Relaxed surfaces of ScIr2O6 (P-31m)

Miller indices refer to the conventional cell with roughly a = 5.1 Å, c = 4.7 Å. A slab's termination, or an adsorbate's site, needn't be the most stable one. Unless it was free, the lattice is the bulk crystal's, which may come from another functional.

A (22-41) slab (20 Ir, 60 O and 10 Sc atoms, net moment 0.8 μB), relaxed in r2SCAN with the first 29 atoms held:
90
Lattice="8.799 0 0 4.3995 9.4704 0 0 0 27.0782" pbc="T T F"
Ir 7.332 5.911 11.732
Ir 10.265 5.911 11.732
O 8.799 4.663 12.204
O 2.883 4.64 12.287
O 5.916 4.64 12.287
Sc 4.399 8.108 12.344
O 1.517 2.106 12.401
O 7.282 2.106 12.401
O 4.399 2.083 12.484
Ir 2.933 0.835 12.956
Ir 5.866 0.835 12.956
O 8.799 9.057 13.427
O 5.916 9.034 13.511
O 11.682 9.034 13.511
Sc 8.799 3.032 13.567
O 7.282 6.5 13.624
O 10.316 6.5 13.624
O 4.399 6.477 13.708
Ir 2.933 5.229 14.179
Ir 5.866 5.229 14.179
O 4.399 3.982 14.651
O 7.282 3.958 14.734
O 10.316 3.958 14.734
O 2.883 1.425 14.848
O 5.916 1.425 14.848
Sc 8.799 7.427 14.791
O 8.799 1.401 14.931
Ir 1.466 0.154 15.403
Ir 7.332 0.154 15.403
O 4.399 3.51 7.296
O 7.23 3.685 7.58
O 10.368 3.685 7.58
Ir 2.937 2.517 8.014
Ir 5.862 2.517 8.014
O 4.399 1.162 8.305
O 4.399 7.563 8.369
O 1.65 1.063 8.546
O 7.149 1.063 8.546
O 7.234 7.799 8.695
O 10.364 7.799 8.695
Sc 8.799 0.031 8.778
Sc 8.799 4.22 8.81
Ir 5.941 6.575 9.191
Ir 11.657 6.575 9.191
O 4.399 5.329 9.574
Sc 8.799 8.815 9.704
O 7.288 5.31 9.847
O 10.31 5.31 9.847
O 2.92 2.774 9.931
O 5.879 2.774 9.931
O 8.799 2.664 10.043
Ir 1.561 1.495 10.528
Ir 7.238 1.495 10.528
O 8.799 0.153 10.877
O 2.975 0.201 11.044
O 5.824 0.201 11.044
O 5.889 7.088 11.066
O 11.709 7.088 11.066
Sc 4.399 3.777 11.169
O 8.799 7.137 11.193
O 4.399 8.404 15.928
Sc 4.399 2.267 16.024
O 7.291 8.404 16.013
O 10.307 8.404 16.013
O 2.951 5.885 16.06
O 5.848 5.885 16.06
O 8.799 5.852 16.178
Ir 7.28 4.634 16.595
Ir 10.318 4.634 16.595
O 8.799 3.39 17.021
O 2.891 3.312 17.162
O 5.908 3.312 17.162
O 1.529 0.714 17.299
O 7.27 0.714 17.299
Sc 4.399 6.67 17.424
O 4.399 0.671 17.495
Ir 7.276 8.832 17.906
Ir 10.322 8.832 17.906
Sc 8.799 1.86 18.286
O 5.948 7.687 18.41
O 11.65 7.687 18.41
O 7.099 5.014 18.455
O 10.499 5.014 18.455
O 4.399 4.931 18.712
O 8.799 8.043 18.671
Ir 2.865 3.636 19.073
Ir 5.934 3.636 19.073
O 1.58 2.398 19.526
O 7.219 2.398 19.526
O 4.399 2.825 19.854

A (20-21) slab (12 Ir, 36 O and 6 Sc atoms, net moment 2.2 μB), relaxed in r2SCAN with the first 23 atoms held:
54
Lattice="5.0801 0 0 2.5401 10.1288 0 0 0 27.4038" pbc="T T F"
O 4.291 1.112 11.413
Ir 5.08 4.889 11.606
O 5.956 8.645 11.844
Sc 2.54 2.198 11.936
O 1.664 5.88 12.028
Ir 2.54 9.635 12.267
O 5.869 3.284 12.46
O 1.664 0.454 12.779
O 3.416 8.051 13.075
O 4.291 5.221 13.394
Ir 5.08 8.998 13.587
O 3.416 2.625 13.826
Sc 2.54 6.307 13.918
O 6.745 9.989 14.01
Ir 5.08 3.615 14.248
O 5.869 7.393 14.441
O 1.664 4.563 14.76
O 0.876 2.031 15.057
O 4.291 9.33 15.376
Ir 2.54 2.978 15.569
O 3.416 6.734 15.807
Sc 5.08 0.287 15.899
O 4.204 3.969 15.991
O 1.558 2.843 7.429
O 0.773 0.228 7.956
Ir 2.302 1.375 8.26
Sc 4.98 3.869 8.345
O 3.449 5.051 8.551
O 4.085 2.156 8.755
O 5.821 9.886 8.973
O 6.749 7.024 9.507
Ir 4.967 0.593 9.621
O 6.027 4.436 9.91
O 1.597 1.576 10.026
Sc 5.167 8.219 10.087
Ir 2.557 5.561 10.191
O 3.311 9.159 10.489
O 4.218 6.452 10.732
O 3.39 3.948 11.068
Ir 5.125 7.752 16.24
O 3.443 1.462 16.487
O 6.801 8.617 16.817
O 5.983 6.18 17.117
O 1.661 3.237 17.411
Ir 2.67 7.014 17.555
Sc 5.035 4.465 17.682
O 0.943 0.629 17.894
O 4.228 8.113 17.886
Ir 2.562 1.696 18.307
O 3.414 5.563 18.406
O 4.046 2.991 18.954
O 3.452 0.094 19.052
Ir 4.877 1.342 19.255
O 1.468 1.852 19.943

A (4-2-21) slab (20 Ir, 60 O and 10 Sc atoms, net moment 0.2 μB), relaxed in r2SCAN with the first 28 atoms held:
90
Lattice="8.799 0 0 -4.3995 9.4704 0 0 0 27.1349" pbc="T T F"
Sc 0 5.757 11.732
O 4.399 7.13 12.169
Ir 2.933 3.56 12.344
Ir 5.866 3.56 12.344
O -1.517 7.153 12.253
O 1.517 7.153 12.253
O -2.883 9.437 12.435
O 2.883 9.437 12.435
O 0 9.46 12.519
Sc 0 1.363 12.956
O 4.399 2.735 13.392
O 1.517 2.758 13.476
O 7.282 2.758 13.476
Ir -1.466 8.636 13.567
Ir 1.466 8.636 13.567
O 2.883 5.042 13.659
O 5.916 5.042 13.659
O 0 5.066 13.743
Sc 4.399 6.438 14.179
O 0 7.811 14.616
O -2.883 7.834 14.699
O 2.883 7.834 14.699
Ir -1.466 4.241 14.791
Ir 1.466 4.241 14.791
O 2.883 0.648 14.882
O 5.916 0.648 14.882
O 0 0.671 14.966
Sc 4.399 2.044 15.403
O 0.014 7.717 7.491
O 2.843 8.149 7.465
O -2.835 8.239 7.568
O 1.337 1.559 8.206
Ir 3.112 2.08 8.182
Sc 4.283 9.384 8.178
O 4.483 1.052 8.319
Ir 1.539 7.389 8.542
O 7.388 1.434 8.609
O 2.919 3.904 8.575
Ir -1.497 7.444 8.563
O 5.913 3.852 8.794
O -0.065 3.803 8.927
Sc 4.502 5.121 9.483
O -0.01 6.549 9.574
Ir 7.261 2.917 9.705
O 2.887 6.537 9.721
O -2.871 6.574 9.745
Ir 1.451 2.961 9.821
O 1.536 8.704 9.982
O -1.536 8.775 9.989
O 4.402 8.814 10.092
Sc 4.427 0.691 10.599
O -0.002 2.154 10.836
O 5.914 2.116 10.942
O 2.919 2.112 11.011
Ir 2.935 7.944 11.137
Ir -2.932 7.97 11.146
O -1.54 4.344 11.178
O 1.532 4.361 11.175
O 4.392 4.431 11.317
O 0.007 3.37 15.818
O 2.867 3.44 15.96
O 5.939 3.457 15.957
Ir -2.935 9.327 15.998
Ir 2.932 9.301 15.989
O 1.481 5.689 16.124
O -1.515 5.685 16.192
O 4.401 5.647 16.299
Sc -0.028 7.11 16.536
O 4.397 8.457 17.043
O 1.536 8.496 17.146
O -1.536 8.568 17.153
Ir 2.949 4.84 17.314
O 7.271 1.227 17.39
O 1.512 1.264 17.414
Ir 5.938 4.884 17.43
O 4.41 1.251 17.561
Sc -0.103 2.68 17.652
O 4.465 3.997 18.208
O -1.514 3.949 18.341
O 5.811 6.367 18.526
Ir 2.861 0.412 18.593
Ir 5.897 0.357 18.572
O 1.481 3.897 18.56
O -0.084 6.748 18.816
O 3.062 6.242 18.929
Ir 1.288 5.721 18.953
Sc 4.516 7.888 18.957
O 4.385 0.084 19.644
O 2.835 9.033 19.567
O -2.843 9.122 19.67
